Relaxed structures: BiTeCl on HfSeS

In the stack, the two sheets are strained by up to about 3% to share a cell.

The stack (Bi3Cl3Hf4S4Se4Te3), relaxed in r2SCAN+rVV10:
21
Lattice="7.368 0 0 -3.684 6.3808 0 0 0 23.6249" pbc="T T F"
Se 1.844 1.063 6.999
Se 5.525 1.064 6.999
Se 0 4.255 7
Se 3.684 4.253 6.998
Hf 3.683 0.001 8.609
Hf 1.844 3.191 8.608
Hf 5.525 3.19 8.608
Hf -3.684 6.38 8.608
S 0.007 2.125 9.985
S 3.685 2.128 10.005
S -1.845 5.313 9.998
S 1.838 5.321 9.994
Cl 2.769 0.176 13.236
Cl -0.931 2.301 13.25
Cl 2.774 4.415 13.239
Bi 0.311 0.169 14.857
Bi 3.993 2.297 14.85
Bi 0.31 4.425 14.857
Te 5.223 0.169 16.619
Te 1.536 2.297 16.619
Te -2.145 4.425 16.619
